Relaxed structures from a DFT study of the Ni vacancy on Ni/Si-terminated MnP-type NiSi(010)

They can include metastable forms and reference structures, such as a clean host or a free molecule. Learned potentials proposed many of the starting structures, and made any amorphous part.

A slab (Ni47Si48), relaxed in r2SCAN with the first 48 atoms held:
95
Lattice="10.2218 5.5701 0 0 11.1402 0 0 0 23" pbc="T T F"
Ni 0.039 1.733 6.5
Si 3.469 3.249 6.5
Si 0.914 5.106 6.5
Si 6.025 5.106 6.5
Ni 2.595 6.622 6.5
Ni 7.706 6.622 6.5
Ni 0.039 7.303 6.5
Ni 5.15 7.303 6.5
Si 3.469 8.819 6.5
Si 8.58 8.819 6.5
Si 0.914 10.676 6.5
Si 6.025 10.676 6.5
Ni 2.595 12.192 6.5
Ni 7.706 12.193 6.5
Ni 5.15 12.873 6.5
Si 8.58 14.389 6.5
Si 1.642 2.321 8.172
Ni 5.072 3.837 8.172
Ni 2.516 4.518 8.172
Ni 7.627 4.518 8.172
Si 4.197 6.034 8.172
Si 9.308 6.034 8.172
Si 1.642 7.891 8.172
Si 6.753 7.891 8.172
Ni 5.072 9.407 8.172
Ni 10.183 9.407 8.172
Ni 2.516 10.088 8.172
Ni 7.627 10.088 8.172
Si 4.197 11.604 8.172
Si 9.308 11.604 8.172
Si 6.753 13.461 8.172
Ni 10.183 14.978 8.172
Ni 0.039 1.733 9.844
Si 3.469 3.249 9.844
Si 0.914 5.106 9.844
Si 6.025 5.106 9.844
Ni 2.595 6.622 9.844
Ni 7.706 6.622 9.844
Ni 0.039 7.303 9.844
Ni 5.15 7.303 9.844
Si 3.469 8.819 9.844
Si 8.58 8.819 9.844
Si 0.914 10.676 9.844
Si 6.025 10.676 9.844
Ni 2.595 12.192 9.844
Ni 7.706 12.193 9.844
Ni 5.15 12.873 9.844
Si 8.58 14.389 9.844
Si 1.645 2.327 11.516
Ni 5.06 3.834 11.501
Ni 2.51 4.512 11.539
Ni 7.618 4.512 11.495
Si 4.191 6.023 11.513
Si 9.294 6.019 11.502
Si 1.633 7.905 11.505
Si 6.733 7.895 11.511
Ni 5.059 9.413 11.493
Ni 10.178 9.406 11.502
Ni 2.507 10.097 11.49
Ni 7.621 10.096 11.482
Si 4.184 11.618 11.523
Si 9.338 11.584 11.522
Si 6.749 13.465 11.512
Ni 10.175 14.979 11.498
Ni 0.002 1.723 13.129
Ni 7.721 12.191 13.146
Si 6.054 5.113 13.175
Ni 2.573 6.644 13.161
Ni 7.691 6.639 13.167
Ni 0.054 7.257 13.197
Ni 5.127 7.263 13.177
Si 3.478 8.816 13.167
Si 8.544 8.811 13.153
Si 0.918 10.704 13.182
Si 6.026 10.704 13.16
Ni 2.58 12.224 13.181
Ni 5.141 12.876 13.168
Si 8.606 14.358 13.172
Si 3.443 3.287 13.272
Si 1.009 5.032 13.273
Si 4.03 5.739 14.62
Si 1.594 2.495 14.72
Ni 5.095 3.802 14.661
Ni 7.618 4.49 14.692
Ni 5.04 9.421 14.671
Ni 10.067 9.377 14.698
Ni 2.492 10.097 14.685
Ni 7.567 10.091 14.699
Ni 10.152 14.99 14.697
Si 9.316 5.96 14.767
Si 1.662 8.004 14.766
Si 6.741 7.986 14.768
Si 4.222 11.52 14.77
Si 9.309 11.499 14.782
Si 6.816 13.501 14.789

A slab (Ni47Si48), relaxed in r2SCAN with the first 48 atoms held:
95
Lattice="10.2218 5.5701 0 0 11.1402 0 0 0 23" pbc="T T F"
Ni 0.039 1.733 6.5
Si 3.469 3.249 6.5
Si 0.914 5.106 6.5
Si 6.025 5.106 6.5
Ni 2.595 6.622 6.5
Ni 7.706 6.622 6.5
Ni 0.039 7.303 6.5
Ni 5.15 7.303 6.5
Si 3.469 8.819 6.5
Si 8.58 8.819 6.5
Si 0.914 10.676 6.5
Si 6.025 10.676 6.5
Ni 2.595 12.192 6.5
Ni 7.706 12.193 6.5
Ni 5.15 12.873 6.5
Si 8.58 14.389 6.5
Si 1.642 2.321 8.172
Ni 5.072 3.837 8.172
Ni 2.516 4.518 8.172
Ni 7.627 4.518 8.172
Si 4.197 6.034 8.172
Si 9.308 6.034 8.172
Si 1.642 7.891 8.172
Si 6.753 7.891 8.172
Ni 5.072 9.407 8.172
Ni 10.183 9.407 8.172
Ni 2.516 10.088 8.172
Ni 7.627 10.088 8.172
Si 4.197 11.604 8.172
Si 9.308 11.604 8.172
Si 6.753 13.461 8.172
Ni 10.183 14.978 8.172
Ni 0.039 1.733 9.844
Si 3.469 3.249 9.844
Si 0.914 5.106 9.844
Si 6.025 5.106 9.844
Ni 2.595 6.622 9.844
Ni 7.706 6.622 9.844
Ni 0.039 7.303 9.844
Ni 5.15 7.303 9.844
Si 3.469 8.819 9.844
Si 8.58 8.819 9.844
Si 0.914 10.676 9.844
Si 6.025 10.676 9.844
Ni 2.595 12.192 9.844
Ni 7.706 12.193 9.844
Ni 5.15 12.873 9.844
Si 8.58 14.389 9.844
Si 1.618 2.33 11.49
Ni 5.061 3.855 11.509
Ni 2.516 4.536 11.475
Ni 7.599 4.526 11.537
Si 9.284 6.037 11.531
Si 4.215 6.051 11.544
Si 1.65 7.885 11.527
Si 6.753 7.885 11.525
Ni 5.075 9.411 11.483
Ni 10.166 9.406 11.492
Ni 2.511 10.06 11.516
Ni 7.628 10.076 11.518
Si 4.189 11.567 11.474
Si 9.29 11.604 11.508
Si 6.759 13.486 11.505
Ni 10.175 14.973 11.494
Si 3.421 3.19 13.096
Si 0.941 5.134 13.118
Ni 5.204 7.324 13.149
Ni 2.596 12.187 13.104
Ni 5.133 12.855 13.072
Ni 0.034 1.727 13.192
Ni 2.614 6.61 13.181
Ni 7.681 6.641 13.219
Ni 0.031 7.293 13.157
Si 3.503 8.766 13.209
Si 8.64 8.837 13.248
Si 0.909 10.686 13.167
Si 6.023 10.701 13.164
Ni 7.69 12.215 13.174
Si 8.573 14.372 13.187
Si 5.915 5.159 13.273
Ni 4.893 3.772 14.665
Ni 0.138 3.88 14.727
Ni 7.538 4.487 14.677
Si 1.668 8 14.743
Si 6.729 8.059 14.737
Ni 5.031 9.478 14.696
Ni 2.494 10.126 14.663
Ni 7.608 10.138 14.699
Ni 10.148 14.962 14.686
Si 1.675 2.233 14.822
Si 9.291 5.899 14.757
Si 9.351 11.512 14.756
Si 4.232 11.605 14.784
Si 6.654 13.533 14.759
Si 2.611 4.622 14.898

A slab (Ni47Si48), relaxed in r2SCAN with the first 48 atoms held:
95
Lattice="10.2218 5.5701 0 0 11.1402 0 0 0 23" pbc="T T F"
Ni 0.039 1.733 6.5
Si 3.469 3.249 6.5
Si 0.914 5.106 6.5
Si 6.025 5.106 6.5
Ni 2.595 6.622 6.5
Ni 7.706 6.622 6.5
Ni 0.039 7.303 6.5
Ni 5.15 7.303 6.5
Si 3.469 8.819 6.5
Si 8.58 8.819 6.5
Si 0.914 10.676 6.5
Si 6.025 10.676 6.5
Ni 2.595 12.192 6.5
Ni 7.706 12.193 6.5
Ni 5.15 12.873 6.5
Si 8.58 14.389 6.5
Si 1.642 2.321 8.172
Ni 5.072 3.837 8.172
Ni 2.516 4.518 8.172
Ni 7.627 4.518 8.172
Si 4.197 6.034 8.172
Si 9.308 6.034 8.172
Si 1.642 7.891 8.172
Si 6.753 7.891 8.172
Ni 5.072 9.407 8.172
Ni 10.183 9.407 8.172
Ni 2.516 10.088 8.172
Ni 7.627 10.088 8.172
Si 4.197 11.604 8.172
Si 9.308 11.604 8.172
Si 6.753 13.461 8.172
Ni 10.183 14.978 8.172
Ni 0.039 1.733 9.844
Si 3.469 3.249 9.844
Si 0.914 5.106 9.844
Si 6.025 5.106 9.844
Ni 2.595 6.622 9.844
Ni 7.706 6.622 9.844
Ni 0.039 7.303 9.844
Ni 5.15 7.303 9.844
Si 3.469 8.819 9.844
Si 8.58 8.819 9.844
Si 0.914 10.676 9.844
Si 6.025 10.676 9.844
Ni 2.595 12.192 9.844
Ni 7.706 12.193 9.844
Ni 5.15 12.873 9.844
Si 8.58 14.389 9.844
Si 1.653 2.323 11.532
Ni 5.052 3.833 11.513
Ni 2.511 4.527 11.476
Ni 7.614 4.511 11.499
Si 4.184 6.025 11.491
Si 9.308 6.024 11.517
Si 1.637 7.872 11.538
Si 6.769 7.925 11.494
Ni 5.067 9.419 11.493
Ni 10.177 9.407 11.478
Ni 2.507 10.065 11.485
Ni 7.622 10.091 11.533
Si 4.192 11.598 11.515
Si 9.27 11.623 11.514
Si 6.738 13.453 11.535
Ni 10.181 14.982 11.524
Ni 0.062 1.744 13.107
Si 0.903 5.147 13.075
Ni 7.689 6.647 13.123
Ni 5.151 7.317 13.074
Ni 2.655 12.186 13.128
Si 3.423 3.194 13.15
Si 5.989 5.15 13.164
Ni 2.613 6.593 13.24
Ni 0.01 7.286 13.186
Si 3.464 8.791 13.156
Si 8.66 8.818 13.235
Si 6.027 10.66 13.22
Si 0.929 10.76 13.186
Ni 7.675 12.22 13.243
Ni 5.136 12.854 13.22
Si 8.561 14.396 13.198
Ni 0.144 3.917 14.71
Ni 4.916 3.944 14.697
Ni 7.585 4.617 14.682
Ni 5.027 9.326 14.716
Ni 7.601 10.048 14.715
Ni 2.471 10.071 14.661
Si 4.178 11.449 14.747
Ni 10.114 15.048 14.664
Si 9.348 6.079 14.782
Si 6.788 7.915 14.783
Si 1.598 8.023 14.754
Si 9.323 11.471 14.788
Si 6.699 13.678 14.76
Si 2.487 4.595 14.888
Si 4.367 6.184 14.923

A slab (Ni47Si48), relaxed in r2SCAN with the first 48 atoms held:
95
Lattice="10.2218 5.5701 0 0 11.1402 0 0 0 23" pbc="T T F"
Ni 0.039 1.733 6.5
Si 3.469 3.249 6.5
Si 0.914 5.106 6.5
Si 6.025 5.106 6.5
Ni 2.595 6.622 6.5
Ni 7.706 6.622 6.5
Ni 0.039 7.303 6.5
Ni 5.15 7.303 6.5
Si 3.469 8.819 6.5
Si 8.58 8.819 6.5
Si 0.914 10.676 6.5
Si 6.025 10.676 6.5
Ni 2.595 12.192 6.5
Ni 7.706 12.193 6.5
Ni 5.15 12.873 6.5
Si 8.58 14.389 6.5
Si 1.642 2.321 8.172
Ni 5.072 3.837 8.172
Ni 2.516 4.518 8.172
Ni 7.627 4.518 8.172
Si 4.197 6.034 8.172
Si 9.308 6.034 8.172
Si 1.642 7.891 8.172
Si 6.753 7.891 8.172
Ni 5.072 9.407 8.172
Ni 10.183 9.407 8.172
Ni 2.516 10.088 8.172
Ni 7.627 10.088 8.172
Si 4.197 11.604 8.172
Si 9.308 11.604 8.172
Si 6.753 13.461 8.172
Ni 10.183 14.978 8.172
Ni 0.039 1.733 9.844
Si 3.469 3.249 9.844
Si 0.914 5.106 9.844
Si 6.025 5.106 9.844
Ni 2.595 6.622 9.844
Ni 7.706 6.622 9.844
Ni 0.039 7.303 9.844
Ni 5.15 7.303 9.844
Si 3.469 8.819 9.844
Si 8.58 8.819 9.844
Si 0.914 10.676 9.844
Si 6.025 10.676 9.844
Ni 2.595 12.192 9.844
Ni 7.706 12.193 9.844
Ni 5.15 12.873 9.844
Si 8.58 14.389 9.844
Si 1.687 2.342 11.503
Ni 7.62 4.495 11.496
Si 4.171 6.024 11.503
Si 9.29 5.989 11.452
Si 1.585 7.943 11.467
Si 6.756 7.927 11.473
Ni 5.06 9.412 11.476
Ni 10.202 9.428 11.499
Ni 2.498 10.126 11.469
Ni 7.628 10.097 11.451
Si 4.223 11.595 11.511
Si 9.331 11.61 11.538
Ni 10.13 14.97 11.531
Ni 5.07 3.816 11.602
Ni 2.517 4.502 11.586
Si 6.757 13.421 11.575
Ni 0.016 1.737 12.987
Ni 2.51 6.732 13.046
Si 6.121 5.267 13.075
Ni 7.755 6.702 13.105
Ni 5.15 7.343 13.06
Si 8.576 8.844 13.113
Si 3.447 8.894 13.144
Si 0.906 10.721 13.144
Si 6.053 10.625 13.201
Ni 7.762 12.134 13.169
Ni 2.613 12.183 13.162
Ni 5.179 12.782 13.227
Si 1.034 5.03 13.313
Ni 0.012 7.239 13.283
Si 8.499 14.305 13.272
Si 3.42 3.104 13.356
Ni 4.051 5.131 13.861
Si 5.584 3.479 14.578
Ni 7.604 4.653 14.623
Ni 10.13 9.238 14.684
Ni 7.578 10.02 14.711
Ni 2.438 10.174 14.715
Ni 10.125 15.041 14.653
Si 9.42 6.07 14.796
Si 6.883 7.905 14.823
Si 1.621 8.03 14.801
Ni 5.019 9.199 14.767
Si 4.291 11.383 14.782
Si 9.324 11.358 14.756
Si 1.388 1.958 14.898
Si 3.839 7.129 15.049

A slab (Ni47Si48), relaxed in r2SCAN with the first 48 atoms held:
95
Lattice="10.2218 5.5701 0 0 11.1402 0 0 0 23" pbc="T T F"
Ni 0.039 1.733 6.5
Si 3.469 3.249 6.5
Si 0.914 5.106 6.5
Si 6.025 5.106 6.5
Ni 2.595 6.622 6.5
Ni 7.706 6.622 6.5
Ni 0.039 7.303 6.5
Ni 5.15 7.303 6.5
Si 3.469 8.819 6.5
Si 8.58 8.819 6.5
Si 0.914 10.676 6.5
Si 6.025 10.676 6.5
Ni 2.595 12.192 6.5
Ni 7.706 12.193 6.5
Ni 5.15 12.873 6.5
Si 8.58 14.389 6.5
Si 1.642 2.321 8.172
Ni 5.072 3.837 8.172
Ni 2.516 4.518 8.172
Ni 7.627 4.518 8.172
Si 4.197 6.034 8.172
Si 9.308 6.034 8.172
Si 1.642 7.891 8.172
Si 6.753 7.891 8.172
Ni 5.072 9.407 8.172
Ni 10.183 9.407 8.172
Ni 2.516 10.088 8.172
Ni 7.627 10.088 8.172
Si 4.197 11.604 8.172
Si 9.308 11.604 8.172
Si 6.753 13.461 8.172
Ni 10.183 14.978 8.172
Ni 0.039 1.733 9.844
Si 3.469 3.249 9.844
Si 0.914 5.106 9.844
Si 6.025 5.106 9.844
Ni 2.595 6.622 9.844
Ni 7.706 6.622 9.844
Ni 0.039 7.303 9.844
Ni 5.15 7.303 9.844
Si 3.469 8.819 9.844
Si 8.58 8.819 9.844
Si 0.914 10.676 9.844
Si 6.025 10.676 9.844
Ni 2.595 12.192 9.844
Ni 7.706 12.193 9.844
Ni 5.15 12.873 9.844
Si 8.58 14.389 9.844
Si 1.656 2.334 11.503
Ni 5.081 3.854 11.522
Ni 7.623 4.523 11.517
Ni 2.51 4.55 11.481
Si 9.291 6.025 11.495
Si 1.638 7.864 11.546
Si 6.756 7.881 11.529
Ni 5.071 9.421 11.513
Ni 10.165 9.405 11.464
Ni 2.518 10.051 11.536
Ni 7.604 10.075 11.488
Si 4.168 11.588 11.505
Si 9.257 11.608 11.508
Si 6.764 13.465 11.53
Ni 10.175 14.97 11.511
Si 4.213 6.053 11.555
Ni 0.045 1.758 13.085
Si 3.455 3.266 13.05
Si 0.894 5.116 13.111
Si 0.899 10.73 13.141
Ni 5.154 12.882 13.11
Si 6.028 5.175 13.169
Ni 2.601 6.551 13.188
Ni 7.763 6.662 13.216
Ni 5.232 7.292 13.162
Si 3.493 8.695 13.198
Si 8.608 8.832 13.174
Si 6.022 10.753 13.184
Ni 2.587 12.227 13.209
Ni 7.707 12.228 13.181
Ni 10.217 12.849 13.164
Si 8.507 14.361 13.229
Ni 5.038 9.425 14.644
Ni 2.454 10.05 14.618
Ni 10.154 14.974 14.625
Ni 0.046 3.862 14.7
Ni 7.596 4.613 14.665
Si 1.626 7.927 14.73
Ni 7.6 10.096 14.658
Si 9.289 11.494 14.736
Si 5.855 3.209 14.773
Si 6.766 8.024 14.75
Si 4.2 11.491 14.823
Si 9.474 5.99 14.88
Si 1.339 2.008 15.03
Si 2.331 4.457 15.036
Ni 3.679 2.526 15.088

A slab (Ni47Si48), relaxed in r2SCAN with the first 48 atoms held:
95
Lattice="10.2218 5.5701 0 0 11.1402 0 0 0 23" pbc="T T F"
Ni 0.039 1.733 6.5
Si 3.469 3.249 6.5
Si 0.914 5.106 6.5
Si 6.025 5.106 6.5
Ni 2.595 6.622 6.5
Ni 7.706 6.622 6.5
Ni 0.039 7.303 6.5
Ni 5.15 7.303 6.5
Si 3.469 8.819 6.5
Si 8.58 8.819 6.5
Si 0.914 10.676 6.5
Si 6.025 10.676 6.5
Ni 2.595 12.192 6.5
Ni 7.706 12.193 6.5
Ni 5.15 12.873 6.5
Si 8.58 14.389 6.5
Si 1.642 2.321 8.172
Ni 5.072 3.837 8.172
Ni 2.516 4.518 8.172
Ni 7.627 4.518 8.172
Si 4.197 6.034 8.172
Si 9.308 6.034 8.172
Si 1.642 7.891 8.172
Si 6.753 7.891 8.172
Ni 5.072 9.407 8.172
Ni 10.183 9.407 8.172
Ni 2.516 10.088 8.172
Ni 7.627 10.088 8.172
Si 4.197 11.604 8.172
Si 9.308 11.604 8.172
Si 6.753 13.461 8.172
Ni 10.183 14.978 8.172
Ni 0.039 1.733 9.844
Si 3.469 3.249 9.844
Si 0.914 5.106 9.844
Si 6.025 5.106 9.844
Ni 2.595 6.622 9.844
Ni 7.706 6.622 9.844
Ni 0.039 7.303 9.844
Ni 5.15 7.303 9.844
Si 3.469 8.819 9.844
Si 8.58 8.819 9.844
Si 0.914 10.676 9.844
Si 6.025 10.676 9.844
Ni 2.595 12.192 9.844
Ni 7.706 12.193 9.844
Ni 5.15 12.873 9.844
Si 8.58 14.389 9.844
Si 1.667 2.321 11.547
Ni 5.059 3.849 11.504
Ni 2.515 4.517 11.516
Ni 7.627 4.543 11.474
Si 4.199 6.045 11.529
Si 9.295 6.068 11.529
Si 1.623 7.896 11.509
Si 6.742 7.896 11.542
Ni 5.05 9.389 11.5
Ni 10.18 9.377 11.484
Ni 2.505 10.067 11.514
Ni 7.63 10.064 11.508
Si 4.166 11.607 11.516
Si 9.35 11.559 11.493
Si 6.715 13.495 11.464
Ni 10.186 15.015 11.512
Ni 7.695 12.177 12.983
Ni 0.045 1.757 13.129
Si 0.93 5.05 13.145
Ni 2.57 6.601 13.143
Si 6.014 10.691 13.128
Ni 5.157 12.839 13.145
Si 8.568 14.312 13.079
Si 3.457 3.254 13.199
Si 6.062 5.136 13.172
Ni 7.703 6.711 13.223
Ni 0.042 7.242 13.164
Si 3.445 8.743 13.189
Si 0.928 10.765 13.198
Ni 2.64 12.241 13.176
Ni 5.11 7.221 13.286
Si 8.766 8.979 13.351
Ni 5.15 3.701 14.579
Ni 7.628 4.471 14.606
Ni 2.471 10.081 14.639
Ni 10.079 14.918 14.615
Si 3.994 5.545 14.68
Si 9.332 5.933 14.721
Si 6.768 8.138 14.699
Ni 5.009 9.437 14.655
Ni 7.581 10.255 14.699
Si 4.185 11.508 14.731
Si 6.903 13.442 14.798
Si 1.619 8.016 14.861
Ni 10.075 10.23 14.99
Si 8.957 12.175 15.026
Si 1.795 5.783 15.47

A slab (Ni47Si48), relaxed in r2SCAN with the first 48 atoms held:
95
Lattice="10.2218 5.5701 0 0 11.1402 0 0 0 23" pbc="T T F"
Ni 0.039 1.733 6.5
Si 3.469 3.249 6.5
Si 0.914 5.106 6.5
Si 6.025 5.106 6.5
Ni 2.595 6.622 6.5
Ni 7.706 6.622 6.5
Ni 0.039 7.303 6.5
Ni 5.15 7.303 6.5
Si 3.469 8.819 6.5
Si 8.58 8.819 6.5
Si 0.914 10.676 6.5
Si 6.025 10.676 6.5
Ni 2.595 12.192 6.5
Ni 7.706 12.193 6.5
Ni 5.15 12.873 6.5
Si 8.58 14.389 6.5
Si 1.642 2.321 8.172
Ni 5.072 3.837 8.172
Ni 2.516 4.518 8.172
Ni 7.627 4.518 8.172
Si 4.197 6.034 8.172
Si 9.308 6.034 8.172
Si 1.642 7.891 8.172
Si 6.753 7.891 8.172
Ni 5.072 9.407 8.172
Ni 10.183 9.407 8.172
Ni 2.516 10.088 8.172
Ni 7.627 10.088 8.172
Si 4.197 11.604 8.172
Si 9.308 11.604 8.172
Si 6.753 13.461 8.172
Ni 10.183 14.978 8.172
Ni 0.039 1.733 9.844
Si 3.469 3.249 9.844
Si 0.914 5.106 9.844
Si 6.025 5.106 9.844
Ni 2.595 6.622 9.844
Ni 7.706 6.622 9.844
Ni 0.039 7.303 9.844
Ni 5.15 7.303 9.844
Si 3.469 8.819 9.844
Si 8.58 8.819 9.844
Si 0.914 10.676 9.844
Si 6.025 10.676 9.844
Ni 2.595 12.192 9.844
Ni 7.706 12.193 9.844
Ni 5.15 12.873 9.844
Si 8.58 14.389 9.844
Ni 5.019 3.83 11.531
Ni 2.509 4.495 11.497
Ni 7.609 4.556 11.469
Si 4.179 5.989 11.452
Si 9.335 6.025 11.511
Si 1.646 7.927 11.473
Si 6.798 7.912 11.502
Ni 5.091 9.428 11.5
Ni 2.518 10.097 11.452
Si 4.221 11.61 11.538
Si 9.283 11.593 11.503
Si 6.696 13.513 11.467
Ni 10.171 14.983 11.476
Si 1.646 2.281 11.575
Ni 10.181 9.386 11.603
Ni 7.628 10.072 11.586
Ni 5.127 7.306 12.987
Ni 7.622 12.302 13.046
Si 6.017 5.15 13.144
Si 1.009 5.267 13.076
Ni 2.643 6.702 13.105
Ni 0.039 7.342 13.059
Si 3.465 8.843 13.113
Si 8.558 14.464 13.144
Ni 0.068 1.643 13.227
Ni 7.724 6.613 13.16
Si 0.942 10.626 13.201
Ni 2.651 12.134 13.169
Si 3.389 3.164 13.272
Si 6.146 10.6 13.314
Ni 5.123 12.81 13.282
Si 8.531 8.674 13.357
Ni 9.162 10.7 13.865
Si 0.475 3.478 14.579
Ni 2.493 4.652 14.623
Ni 5.014 3.9 14.653
Ni 7.549 4.604 14.715
Ni 5.019 9.239 14.684
Ni 2.468 10.02 14.71
Si 9.402 5.813 14.783
Si 4.309 6.069 14.796
Si 1.773 7.905 14.823
Si 4.214 11.358 14.755
Si 6.732 13.599 14.801
Ni 10.131 14.769 14.766
Si 6.5 7.529 14.898
Si 8.951 12.7 15.05

A slab (Ni47Si48), relaxed in r2SCAN with the first 48 atoms held:
95
Lattice="10.2218 5.5701 0 0 11.1402 0 0 0 23" pbc="T T F"
Ni 0.039 1.733 6.5
Si 3.469 3.249 6.5
Si 0.914 5.106 6.5
Si 6.025 5.106 6.5
Ni 2.595 6.622 6.5
Ni 7.706 6.622 6.5
Ni 0.039 7.303 6.5
Ni 5.15 7.303 6.5
Si 3.469 8.819 6.5
Si 8.58 8.819 6.5
Si 0.914 10.676 6.5
Si 6.025 10.676 6.5
Ni 2.595 12.192 6.5
Ni 7.706 12.193 6.5
Ni 5.15 12.873 6.5
Si 8.58 14.389 6.5
Si 1.642 2.321 8.172
Ni 5.072 3.837 8.172
Ni 2.516 4.518 8.172
Ni 7.627 4.518 8.172
Si 4.197 6.034 8.172
Si 9.308 6.034 8.172
Si 1.642 7.891 8.172
Si 6.753 7.891 8.172
Ni 5.072 9.407 8.172
Ni 10.183 9.407 8.172
Ni 2.516 10.088 8.172
Ni 7.627 10.088 8.172
Si 4.197 11.604 8.172
Si 9.308 11.604 8.172
Si 6.753 13.461 8.172
Ni 10.183 14.978 8.172
Ni 0.039 1.733 9.844
Si 3.469 3.249 9.844
Si 0.914 5.106 9.844
Si 6.025 5.106 9.844
Ni 2.595 6.622 9.844
Ni 7.706 6.622 9.844
Ni 0.039 7.303 9.844
Ni 5.15 7.303 9.844
Si 3.469 8.819 9.844
Si 8.58 8.819 9.844
Si 0.914 10.676 9.844
Si 6.025 10.676 9.844
Ni 2.595 12.192 9.844
Ni 7.706 12.193 9.844
Ni 5.15 12.873 9.844
Si 8.58 14.389 9.844
Si 1.64 2.34 11.481
Ni 5.069 3.856 11.511
Ni 2.534 4.548 11.474
Si 9.253 6.02 11.512
Si 1.646 7.886 11.533
Si 6.76 7.88 11.544
Ni 5.073 9.41 11.476
Ni 10.171 9.406 11.479
Ni 2.5 10.069 11.489
Ni 7.636 10.069 11.539
Si 4.178 11.565 11.466
Si 9.302 11.604 11.517
Si 6.766 13.47 11.522
Ni 10.162 14.958 11.492
Ni 7.595 4.509 11.563
Si 4.22 6.068 11.551
Ni 0.038 1.737 13.063
Si 3.409 3.171 13.073
Si 0.987 5.128 13.092
Si 0.9 10.693 13.128
Si 5.999 10.704 13.146
Ni 2.598 12.197 13.095
Ni 5.125 12.857 13.06
Ni 2.624 6.663 13.21
Ni 0.05 7.245 13.207
Ni 5.177 7.347 13.163
Si 3.475 8.845 13.219
Ni 7.71 12.184 13.195
Si 8.595 14.332 13.202
Si 5.902 5.175 13.284
Ni 7.676 6.656 13.264
Si 8.688 8.864 13.31
Ni 4.862 3.74 14.633
Ni 0.497 3.717 14.7
Ni 7.553 4.487 14.65
Si 6.707 8.082 14.729
Ni 5.001 9.501 14.708
Ni 7.541 10.156 14.709
Ni 2.441 10.292 14.738
Si 9.439 11.265 14.731
Si 6.662 13.531 14.739
Ni 10.149 14.978 14.669
Si 2.693 4.732 14.81
Si 9.311 5.934 14.794
Si 1.691 8.066 14.755
Si 4.284 11.638 14.819
Si 1.279 1.47 15.037

A slab (Ni47Si48), relaxed in r2SCAN with the first 48 atoms held:
95
Lattice="10.2218 5.5701 0 0 11.1402 0 0 0 23" pbc="T T F"
Ni 0.039 1.733 6.5
Si 3.469 3.249 6.5
Si 0.914 5.106 6.5
Si 6.025 5.106 6.5
Ni 2.595 6.622 6.5
Ni 7.706 6.622 6.5
Ni 0.039 7.303 6.5
Ni 5.15 7.303 6.5
Si 3.469 8.819 6.5
Si 8.58 8.819 6.5
Si 0.914 10.676 6.5
Si 6.025 10.676 6.5
Ni 2.595 12.192 6.5
Ni 7.706 12.193 6.5
Ni 5.15 12.873 6.5
Si 8.58 14.389 6.5
Si 1.642 2.321 8.172
Ni 5.072 3.837 8.172
Ni 2.516 4.518 8.172
Ni 7.627 4.518 8.172
Si 4.197 6.034 8.172
Si 9.308 6.034 8.172
Si 1.642 7.891 8.172
Si 6.753 7.891 8.172
Ni 5.072 9.407 8.172
Ni 10.183 9.407 8.172
Ni 2.516 10.088 8.172
Ni 7.627 10.088 8.172
Si 4.197 11.604 8.172
Si 9.308 11.604 8.172
Si 6.753 13.461 8.172
Ni 10.183 14.978 8.172
Ni 0.039 1.733 9.844
Si 3.469 3.249 9.844
Si 0.914 5.106 9.844
Si 6.025 5.106 9.844
Ni 2.595 6.622 9.844
Ni 7.706 6.622 9.844
Ni 0.039 7.303 9.844
Ni 5.15 7.303 9.844
Si 3.469 8.819 9.844
Si 8.58 8.819 9.844
Si 0.914 10.676 9.844
Si 6.025 10.676 9.844
Ni 2.595 12.192 9.844
Ni 7.706 12.193 9.844
Ni 5.15 12.873 9.844
Si 8.58 14.389 9.844
Ni 2.514 10.107 11.449
Ni 5.031 3.815 11.539
Ni 2.504 4.498 11.493
Ni 7.627 4.494 11.536
Si 4.221 5.977 11.451
Si 9.301 6.02 11.496
Si 1.591 7.933 11.453
Si 6.795 7.936 11.497
Ni 5.065 9.431 11.471
Ni 7.633 10.101 11.53
Si 9.327 11.603 11.541
Si 4.165 11.652 11.538
Ni 10.138 14.969 11.48
Si 1.685 2.334 11.554
Ni 10.208 9.412 11.561
Si 6.714 13.445 11.553
Ni 2.603 6.665 12.893
Ni 5.174 7.316 13.034
Ni 0.081 1.667 13.11
Si 6.014 5.178 13.096
Si 3.445 8.784 13.096
Si 0.975 10.631 13.079
Ni 7.736 6.663 13.161
Ni 0.054 7.251 13.207
Si 8.685 8.812 13.22
Si 5.961 10.698 13.151
Ni 7.666 12.186 13.21
Si 1.059 5.021 13.316
Ni 2.584 12.232 13.252
Ni 5.03 12.89 13.278
Si 8.643 14.351 13.255
Si 3.247 3.347 13.465
Ni 4.98 9.334 14.648
Ni 7.478 9.978 14.635
Si 9.313 11.196 14.587
Ni 5.039 3.975 14.656
Ni 7.543 4.564 14.661
Si 9.263 5.915 14.733
Ni 0.103 9.393 14.694
Si 6.699 13.62 14.711
Ni 2.763 5.239 14.819
Si 1.817 7.693 14.777
Ni 2.518 9.988 14.761
Si 6.669 7.835 14.864
Si 4.235 11.438 14.855
Si 4.752 6.211 15.063
Si 1.271 11.817 15.247
